Relaxed surfaces of CuNbRb2Te4 (Fddd)

Miller indices refer to the conventional cell with roughly a = 6.1 Å, b = 14.6 Å, c = 25.6 Å. A slab's termination, or an adsorbate's site, needn't be the most stable one. Unless it was free, the lattice is the bulk crystal's, which may come from another functional.

A (011) slab (4 Cu, 4 Nb, 8 Rb and 16 Te atoms), relaxed in r2SCAN+rVV10:
32
Lattice="6.0935 0 0 0 14.9404 0 0 0 26.8286" pbc="T T F"
Te 0.614 6.643 8.147
Te 2.433 14.113 8.147
Rb 0.621 2.602 8.178
Rb 2.426 10.072 8.178
Te 3.686 3.926 9.585
Te 5.454 11.396 9.585
Nb 2.155 5.981 10.159
Cu 5.218 5.969 10.171
Cu 3.923 13.439 10.171
Nb 0.891 13.451 10.159
Te 5.437 0.501 10.891
Te 3.703 7.971 10.891
Te 0.636 5.305 12.186
Te 2.411 12.776 12.186
Rb 2.4 1.834 12.565
Rb 0.647 9.304 12.565
Rb 3.694 6.038 14.264
Rb 5.446 13.508 14.264
Te 5.458 2.566 14.643
Te 3.683 10.037 14.643
Te 0.656 7.371 15.937
Te 2.39 14.841 15.937
Cu 0.876 1.903 16.658
Nb 3.938 1.891 16.67
Cu 2.171 9.373 16.658
Nb 5.202 9.361 16.67
Te 2.407 3.946 17.244
Te 0.639 11.416 17.244
Te 5.479 1.229 18.682
Rb 5.473 5.27 18.651
Te 3.661 8.699 18.682
Rb 3.668 12.74 18.651

A (001) slab (2 Cu, 2 Nb, 4 Rb and 8 Te atoms), relaxed in r2SCAN+rVV10:
16
Lattice="6.0935 0 0 3.0468 7.2666 0 0 0 26.0658" pbc="T T F"
Rb 2.285 1.817 8.143
Te 5.357 3.967 8.232
Te 8.354 6.933 8.232
Nb 3.808 5.45 9.731
Cu 6.855 5.45 9.771
Te 2.287 3.959 11.268
Te 5.33 6.941 11.268
Rb 5.332 1.817 11.603
Rb 3.808 5.45 14.463
Te 3.811 0.326 14.798
Te 6.853 3.307 14.798
Cu 2.285 1.817 16.295
Nb 5.332 1.817 16.335
Te 0.787 0.334 17.834
Te 3.783 3.299 17.834
Rb 6.855 5.45 17.923

A (111) slab (4 Cu, 4 Nb, 8 Rb and 16 Te atoms), relaxed in r2SCAN+rVV10:
32
Lattice="7.8795 0 0 1.1781 13.3531 0 0 0 28.2609" pbc="T T F"
Cu 6.947 10.151 8.383
Te 5.126 11.6 9.126
Te 7.94 8.254 9.573
Te 7.746 1.468 9.796
Rb 5.952 5.027 9.802
Nb 5.898 9.595 10.752
Rb 1.953 11.381 11.096
Te 3.919 7.988 11.219
Te 2.677 4.203 11.417
Rb 4.696 0.883 11.703
Nb 0.736 2.559 11.99
Te 6.72 10.604 13.005
Te 6.688 3.899 13.188
Rb 0.873 7.124 13.186
Cu 4.731 8.98 13.478
Te 1.581 0.714 13.671
Te 2.764 10.274 14.59
Cu 7.494 2.009 14.783
Rb 3.472 3.864 15.075
Te 5.537 7.089 15.073
Te 5.505 0.384 15.256
Nb 3.609 8.43 16.271
Rb 7.529 10.106 16.558
Te 1.668 6.785 16.844
Te 0.426 3 17.042
Rb 3.57 12.96 17.165
Nb 6.327 1.393 17.509
Rb 6.273 5.962 18.459
Te 4.478 9.52 18.465
Te 4.285 2.734 18.688
Te 8.277 12.741 19.135
Cu 5.278 0.837 19.878

A (110) slab (8 Cu, 8 Nb, 16 Rb and 32 Te atoms), relaxed in r2SCAN+rVV10 with the first 32 atoms held:
64
Lattice="7.8795 0 0 0 26.1083 0 0 0 29.9489" pbc="T T F"
Te 5.528 8.286 12.736
Te 1.588 17.822 12.736
Te 1.581 1.759 12.753
Te 5.521 24.349 12.753
Cu 7.493 3.264 13.57
Rb 3.553 5.083 13.57
Nb 3.553 9.791 13.57
Rb 7.493 11.61 13.57
Rb 3.553 14.498 13.57
Nb 7.493 16.318 13.57
Rb 7.493 21.025 13.57
Cu 3.553 22.845 13.57
Te 5.526 1.759 14.386
Te 1.579 8.286 14.404
Te 5.519 17.822 14.404
Te 1.586 24.349 14.386
Te 0.41 4.768 15.545
Te 4.35 21.341 15.545
Te 4.343 11.295 15.562
Te 0.403 14.814 15.562
Rb 2.375 1.444 16.379
Nb 6.315 3.264 16.379
Rb 6.315 7.971 16.379
Cu 2.375 9.791 16.379
Cu 6.315 16.318 16.379
Rb 2.375 18.137 16.379
Nb 2.375 22.845 16.379
Rb 6.315 24.664 16.379
Te 4.34 4.768 17.213
Te 0.408 11.295 17.196
Te 4.348 14.814 17.196
Te 0.401 21.341 17.213
Cu 5.748 22.928 8.318
Te 3.913 24.482 8.743
Te 0.137 1.661 8.826
Te 6.751 21.332 9.878
Te 2.719 4.843 9.977
Rb 4.678 1.639 10.459
Nb 0.783 3.266 10.739
Rb 0.781 7.671 10.808
Nb 4.707 22.887 10.758
Rb 0.79 24.718 10.774
Rb 4.79 18.22 10.854
Cu 4.468 9.735 11.069
Te 2.66 11.309 11.494
Te 6.602 4.687 11.576
Te 6.663 14.775 11.628
Te 2.74 21.406 11.563
Te 3.205 24.387 18.321
Te 3.267 8.367 18.373
Te 7.129 17.757 18.386
Te 7.208 1.746 18.455
Cu 5.401 3.319 18.88
Rb 1.208 5.383 19.141
Rb 5.079 20.943 19.094
Nb 1.206 9.788 19.209
Rb 1.199 14.444 19.175
Nb 5.162 16.276 19.191
Rb 5.191 11.415 19.49
Te 7.149 8.211 19.972
Te 3.117 17.831 20.071
Te 1.852 11.393 21.123
Te 5.956 14.68 21.206
Cu 4.121 16.234 21.63

A (153) slab (10 Cu, 10 Nb, 20 Rb and 40 Te atoms), relaxed in r2SCAN+rVV10 with the first 42 atoms held:
80
Lattice="15.936 0 0 7.1984 14.4405 0 0 0 31.297" pbc="T T F"
Rb 13.187 10.139 12.298
Te 19.661 13.213 12.353
Te 3.463 6.405 12.594
Nb 3.11 3.821 12.823
Te 15.198 7.058 12.974
Te 9.684 8.882 13.3
Nb 21.772 12.12 13.451
Te 5.483 9.535 13.68
Te 5.221 2.727 13.92
Rb 11.695 5.801 13.976
Cu 17.299 5.978 14.079
Rb 6.967 6.154 14.181
Te 16.935 3.406 14.315
Te 13.189 2.407 14.47
Rb 14.42 14.1 14.604
Cu 20.024 14.276 14.707
Rb 2.494 0.012 14.809
Te 8.967 3.086 14.865
Te 15.904 10.719 15.105
Nb 15.551 8.134 15.335
Te 11.703 11.372 15.485
Te 22.125 13.196 15.812
Nb 11.078 1.993 15.962
Te 17.924 13.849 16.192
Te 17.662 7.041 16.432
Rb 8.2 10.115 16.488
Cu 13.804 10.291 16.59
Rb 19.408 10.468 16.693
Te 13.44 7.72 16.827
Te 9.694 6.721 16.982
Rb 3.727 3.973 17.116
Cu 9.331 4.149 17.218
Rb 14.935 4.326 17.321
Te 5.472 7.4 17.377
Te 5.211 0.592 17.617
Nb 12.056 12.448 17.846
Te 1.01 1.245 17.997
Te 11.431 3.069 18.323
Nb 7.583 6.306 18.474
Te 7.23 3.722 18.703
Te 14.167 11.354 18.944
Rb 20.641 14.428 18.999
Te 12.899 13.07 7.714
Cu 14.738 11.916 8.837
Rb 9.776 11.759 9.095
Te 11.548 8.591 9.392
Cu 11.067 6.225 9.744
Rb 5.604 5.313 9.868
Te 7.197 8.875 9.867
Te 7.01 2.015 10.105
Nb 13.63 13.93 10.147
Te 2.769 2.722 10.452
Nb 9.391 7.929 10.901
Te 15.796 12.514 10.973
Te 9.278 5.216 11.074
Cu 4.872 1.676 11.578
Rb 15.359 1.436 11.748
Rb 10.221 1.5 11.9
Te 11.715 13.535 11.853
Te 7.997 12.537 12.019
Cu 7.576 9.955 12.198
Rb 18.018 9.751 12.29
Cu 3.116 0.222 19.142
Rb 8.605 0.3 19.288
Te 6.259 11.091 19.294
Te 9.952 12.064 19.319
Cu 5.85 8.535 19.71
Rb 16.546 8.516 19.705
Rb 11.277 8.684 19.678
Te 18 11.845 19.755
Te 17.556 4.98 19.973
Nb 1.323 2.403 20.344
Te 7.927 7.416 20.806
Nb 20.126 10.804 20.92
Te 19.787 8.238 21.353
Te 3.455 1.313 21.472
Rb 4.955 4.838 21.494
Te 15.088 2.001 21.664
Rb 7.886 13.138 22.105
Te 20.55 12.087 23.083

A (131) slab (6 Cu, 6 Nb, 12 Rb and 24 Te atoms), relaxed in r2SCAN+rVV10 with the first 20 atoms held:
48
Lattice="11.6769 0 0 2.3849 13.1911 0 0 0 28.9854" pbc="T T F"
Cu 6.497 3.638 12.147
Te 8.614 2.117 12.159
Cu 12.335 10.098 13.085
Te 10.217 11.619 13.073
Rb 6.497 11.898 13.347
Te 2.776 11.553 13.53
Nb 4.112 3.366 14.024
Te 1.979 4.886 14.023
Rb 9.95 5.166 14.285
Te 6.244 4.823 14.457
Te 7.818 8.368 14.529
Rb 4.112 8.025 14.7
Te 12.082 8.305 14.963
Nb 9.95 9.825 14.962
Te 11.286 1.638 15.455
Rb 7.565 1.293 15.638
Te 3.845 1.572 15.912
Cu 1.727 3.093 15.9
Cu 7.565 9.553 16.838
Te 5.447 11.074 16.826
Te 8.783 2.434 7.858
Cu 10.845 3.584 8.492
Te 3.167 12.606 9.372
Cu 5.023 11.025 9.488
Rb 11.233 12.531 9.782
Nb 8.813 3.779 10.176
Te 6.839 5.452 10.292
Te 11.196 5.079 10.411
Rb 3.237 5.844 10.713
Te 12.643 9.02 10.697
Te 5.322 9.138 11.016
Rb 9.134 8.227 11.204
Nb 3.011 10.57 11.155
Te 4.385 2.184 11.659
Rb 0.715 1.897 12.126
Te 9.677 11.003 17.271
Rb 13.448 11.271 17.271
Te 8.885 4.299 17.696
Nb 10.984 2.747 17.822
Rb 5.201 4.92 18.102
Te 3.031 7.817 18.158
Te 1.525 4.092 18.315
Rb 11.012 7.227 18.551
Nb 5.147 9.275 18.74
Te 7.353 7.845 18.796
Rb 2.556 0.539 19.362
Te 10.552 0.885 19.538
Te 4.704 10.502 20.929

A (012) slab (6 Cu, 6 Nb, 12 Rb and 24 Te atoms), relaxed in r2SCAN+rVV10 with the first 28 atoms held:
48
Lattice="6.0935 0 0 3.0468 19.5353 0 0 0 32.2803" pbc="T T F"
Te 3.818 15.42 12.381
Nb 2.285 13.3 12.498
Cu 5.332 13.3 12.498
Te 3.818 11.18 12.616
Te 2.294 6.126 12.806
Rb 6.855 17.219 13.573
Rb 2.285 2.317 13.852
Te 6.846 13.41 14.619
Te 5.323 8.355 14.809
Cu 3.808 6.235 14.926
Nb 6.855 6.235 14.926
Te 5.323 4.115 15.044
Te 3.799 18.596 15.234
Rb 2.285 10.154 16.001
Rb 3.808 14.787 16.28
Te 2.294 6.345 17.047
Te 3.818 1.291 17.237
Nb 5.332 18.706 17.354
Cu 8.379 18.706 17.354
Te 6.864 16.586 17.472
Te 5.341 11.532 17.662
Rb 0.762 3.089 18.429
Rb 5.332 7.723 18.708
Te 3.799 18.816 19.475
Te 2.276 13.761 19.664
Nb 3.808 11.641 19.782
Cu 6.855 11.641 19.782
Te 2.276 9.521 19.9
Te 5.388 0.614 8.019
Rb 8.429 16.513 9.158
Te 2.269 2.868 9.947
Cu 0.763 0.734 10.143
Nb 3.827 0.759 10.08
Te 5.358 18.158 10.234
Te 6.837 13.21 10.381
Rb 5.344 4.399 11.278
Rb 6.853 9.553 11.652
Te 5.324 0.86 12.261
Te 3.817 4.546 20.019
Rb 5.334 15.388 20.628
Rb 3.797 1.007 21.002
Te 5.35 11.732 21.899
Te 6.829 6.783 22.046
Cu 2.284 4.672 22.138
Nb 5.313 4.647 22.201
Te 0.777 2.538 22.333
Rb 3.758 8.429 23.123
Te 3.753 4.792 24.262

A (121) slab (10 Cu, 10 Nb, 20 Rb and 40 Te atoms), relaxed in r2SCAN+rVV10 with the first 40 atoms held:
80
Lattice="13.405 0 0 -2.77 18.7635 0 0 0 29.8298" pbc="T T F"
Te 0.85 7.975 12.546
Cu 10.054 1.407 12.617
Cu 2.659 6.098 12.617
Nb 8.669 10.789 12.617
Te 6.856 12.677 12.56
Nb 1.274 15.48 12.617
Te 3.087 13.591 12.673
Te 9.093 18.293 12.687
Te 11.174 3.717 13.076
Te 2.39 17.801 13.09
Rb -0.152 11.466 13.446
Rb 5.858 16.156 13.446
Rb 4.777 2.607 14.086
Rb 10.787 7.298 14.086
Te 8.245 0.963 14.442
Te -0.539 15.047 14.456
Te 1.542 0.47 14.844
Nb 9.361 3.284 14.915
Te 7.548 5.172 14.858
Nb 1.966 7.975 14.915
Cu 7.976 12.666 14.915
Cu 0.581 17.356 14.915
Te 3.779 6.086 14.972
Te 9.785 10.788 14.985
Te 3.083 10.296 15.388
Te 9.097 14.975 15.374
Rb 0.541 3.961 15.744
Rb 6.551 8.651 15.744
Rb 2.699 13.865 16.384
Rb 8.709 18.556 16.384
Te 6.167 12.221 16.74
Te 0.153 7.542 16.754
Te -0.535 11.728 17.142
Nb 2.659 0.47 17.213
Cu 8.669 5.16 17.213
Cu 1.274 9.851 17.213
Nb 7.284 14.542 17.213
Te 5.471 16.431 17.156
Te 10.478 3.283 17.284
Te 1.702 17.345 17.27
Te 2.078 3.987 8.09
Te 9.888 18.361 8.603
Rb 3.595 17.849 9.459
Rb 12.388 3.19 9.627
Te 6.649 15.992 9.937
Te 0.15 15.563 10.145
Te 9.098 1.531 10.164
Nb 3.255 4.137 10.349
Nb 7.957 18.231 10.304
Te 5.042 2.213 10.479
Cu 1.945 13.965 10.537
Cu 9.38 9.235 10.583
Te 4.395 6.479 10.708
Te 10.611 11.324 10.821
Rb 1.874 0.281 11.096
Rb 7.586 4.629 11.223
Rb 9.929 14.91 11.403
Rb 4.19 9.863 11.854
Te 7.65 8.344 12.068
Te 1.526 3.756 12.312
Te 9.802 7.502 17.518
Te 3.678 2.915 17.762
Rb 7.138 1.396 17.976
Rb -1.371 15.111 18.426
Rb 3.742 6.629 18.607
Rb 9.454 10.978 18.734
Te -2.054 18.698 19.009
Te 6.933 4.779 19.122
Cu 1.948 2.024 19.247
Cu 6.612 16.057 19.293
Te 6.286 9.046 19.351
Nb 8.072 7.122 19.481
Nb 0.601 11.791 19.526
Te 2.229 9.728 19.666
Te 8.408 14.459 19.685
Te 1.908 14.03 19.893
Rb -1.061 8.069 20.203
Rb 4.963 12.173 20.37
Te -1.331 11.661 21.227
Te 9.249 7.271 21.74

A (100) slab (8 Cu, 8 Nb, 16 Rb and 32 Te atoms), relaxed in r2SCAN+rVV10:
64
Lattice="14.5333 0 0 7.2666 13.0542 0 0 0 32.6572" pbc="T T F"
Cu 1.817 3.264 8.4
Te 3.304 1.643 9.47
Te 14.862 4.884 9.47
Nb 1.817 3.264 11.046
Te 11.187 8.295 11.021
Te 14.246 11.287 11.021
Rb 16.293 7.914 11.065
Rb 9.14 11.667 11.065
Cu 9.083 3.264 11.406
Rb 5.466 1.412 12.505
Te 10.616 1.694 12.485
Te 14.801 1.824 12.549
Te 3.365 4.703 12.549
Te 7.551 4.833 12.485
Rb 12.7 5.115 12.505
Nb 12.717 9.791 12.51
Rb 9.08 8.036 14.031
Te 18.514 8.288 13.996
Te 6.919 11.294 13.996
Rb 16.353 11.545 14.031
Cu 1.817 3.264 14.069
Nb 9.083 3.264 14.061
Te 14.202 8.267 14.064
Te 11.232 11.314 14.064
Nb 5.45 9.791 15.526
Rb 12.785 1.379 15.626
Te 3.333 1.773 15.582
Te 7.578 1.78 15.576
Te 10.588 4.747 15.576
Te 14.833 4.754 15.582
Rb 5.382 5.149 15.626
Cu 12.717 9.791 15.557
Rb 16.418 7.906 17.031
Rb 9.015 11.676 17.031
Nb 1.817 3.264 17.131
Cu 9.083 3.264 17.1
Te 6.967 8.3 17.075
Te 11.211 8.307 17.081
Te 14.222 11.275 17.081
Te 18.466 11.281 17.075
Rb 5.447 1.509 18.627
Te 10.568 1.74 18.593
Te 7.598 4.787 18.593
Rb 12.72 5.018 18.627
Cu 5.45 9.791 18.588
Nb 12.717 9.791 18.596
Te 14.88 1.76 18.661
Te 3.286 4.767 18.661
Nb 9.083 3.264 20.147
Te 18.435 8.351 20.108
Te 6.999 11.23 20.108
Rb 9.1 7.94 20.152
Te 14.249 8.221 20.172
Te 11.184 11.36 20.172
Rb 16.333 11.642 20.152
Cu 12.717 9.791 21.251
Rb 12.66 1.387 21.592
Te 7.554 1.768 21.637
Te 10.613 4.759 21.637
Rb 5.507 5.14 21.592
Nb 5.45 9.791 21.611
Te 6.937 8.17 23.187
Te 18.496 11.411 23.187
Cu 5.45 9.791 24.258

A (101) slab (8 Cu, 8 Nb, 16 Rb and 32 Te atoms), relaxed in r2SCAN+rVV10 with the first 20 atoms held:
64
Lattice="13.405 0 0 0 14.5333 0 0 0 28.4698" pbc="T T F"
Nb 9.361 1.817 12.751
Cu 2.659 5.45 12.751
Cu 9.361 9.083 12.751
Nb 2.659 12.717 12.751
Rb 0.541 1.817 13.821
Rb 7.243 12.717 13.821
Te 7.548 3.315 13.902
Te 0.85 6.949 13.884
Te 7.552 7.585 13.884
Te 0.846 11.218 13.902
Te 10.478 0.318 14.586
Te 3.779 3.951 14.568
Rb 10.787 5.45 14.648
Rb 4.084 9.083 14.648
Te 10.482 10.582 14.568
Te 3.775 14.215 14.586
Cu 8.669 1.817 15.718
Nb 1.966 5.45 15.718
Nb 8.669 9.083 15.718
Cu 1.966 12.717 15.718
Te 2.492 7.138 8.007
Te 9.195 7.395 8.007
Rb 12.559 5.863 8.655
Rb 5.857 8.67 8.655
Te 5.422 4.186 8.75
Te 12.125 10.348 8.75
Nb 3.495 5.545 9.809
Nb 10.198 8.989 9.809
Cu 9.853 1.835 10.135
Cu 3.151 12.698 10.135
Te 8.142 0.274 10.901
Te 1.641 3.983 10.867
Rb 7.992 5.533 10.912
Rb 1.289 9.001 10.912
Te 8.343 10.55 10.867
Te 1.44 14.259 10.901
Rb 4.717 1.916 11.547
Te 11.214 3.338 11.503
Te 4.512 11.195 11.503
Rb 11.419 12.617 11.547
Te 4.503 7.019 11.75
Te 11.206 7.514 11.75
Te 6.824 0.247 16.72
Te 0.122 14.286 16.72
Rb 6.611 5.35 16.923
Rb 13.313 9.183 16.923
Te 0.113 3.928 16.967
Te 6.816 10.605 16.967
Rb 3.336 1.734 17.558
Te 9.687 3.283 17.603
Te 3.185 6.993 17.569
Te 9.888 7.541 17.569
Te 2.984 11.25 17.603
Rb 10.038 12.799 17.558
Cu 1.474 5.431 18.335
Cu 8.177 9.102 18.335
Nb 7.832 1.722 18.661
Nb 1.13 12.811 18.661
Te 5.905 3.081 19.72
Te 12.608 11.452 19.72
Rb 12.173 1.404 19.815
Rb 5.471 13.13 19.815
Te 8.835 0.128 20.463
Te 2.133 14.405 20.463

A (101) slab (8 Cu, 8 Nb, 16 Rb and 32 Te atoms), relaxed in r2SCAN+rVV10 with the first 32 atoms held:
64
Lattice="13.405 0 0 0 14.5333 0 0 0 30.7351" pbc="T T F"
Te 3.779 3.951 12.733
Te 10.482 10.582 12.733
Te 10.478 0.318 12.751
Rb 10.787 5.45 12.814
Rb 4.084 9.083 12.814
Te 3.775 14.215 12.751
Cu 8.669 1.817 13.884
Nb 1.966 5.45 13.884
Nb 8.669 9.083 13.884
Cu 1.966 12.717 13.884
Te 6.86 0.318 15.017
Te 0.153 3.951 15.035
Rb 6.551 5.45 14.954
Rb 13.253 9.083 14.954
Te 6.856 10.582 15.035
Te 0.157 14.215 15.017
Te 9.789 3.315 15.7
Te 3.083 6.949 15.718
Te 9.785 7.585 15.718
Te 3.087 11.218 15.7
Rb 3.392 1.817 15.781
Rb 10.094 12.717 15.781
Nb 7.976 1.817 16.851
Cu 1.274 5.45 16.851
Cu 7.976 9.083 16.851
Nb 1.274 12.717 16.851
Rb 12.561 1.817 17.921
Rb 5.858 12.717 17.921
Te 6.163 3.315 18.002
Te 12.87 6.949 17.984
Te 6.167 7.585 17.984
Te 12.866 11.218 18.002
Cu 10.118 1.737 8.364
Te 8.335 0.187 9.015
Te 1.65 14.272 9.099
Te 11.351 3.298 9.787
Rb 4.852 1.683 9.882
Te 4.68 11.33 9.857
Rb 11.84 12.858 9.947
Nb 9.414 1.808 10.915
Nb 2.738 12.694 10.887
Cu 9.218 9.071 11.276
Rb 0.689 1.842 11.993
Te 7.613 3.304 12.025
Te 7.495 7.521 12.01
Te 0.771 6.899 12.1
Te 0.957 11.139 12.057
Rb 7.177 12.795 12.058
Te 9.172 0.367 18.635
Te 2.329 3.963 18.71
Rb 9.254 5.425 18.742
Rb 2.766 9.004 18.677
Te 8.985 10.661 18.678
Te 2.448 14.279 18.725
Cu 0.724 12.729 19.459
Nb 0.529 5.459 19.82
Nb 7.204 9.106 19.848
Rb 11.507 8.942 20.788
Te 11.996 3.969 20.949
Rb 5.09 5.583 20.853
Te 5.262 10.47 20.879
Te 8.293 7.528 21.636
Te 1.608 7.079 21.72
Cu 13.229 5.529 22.371
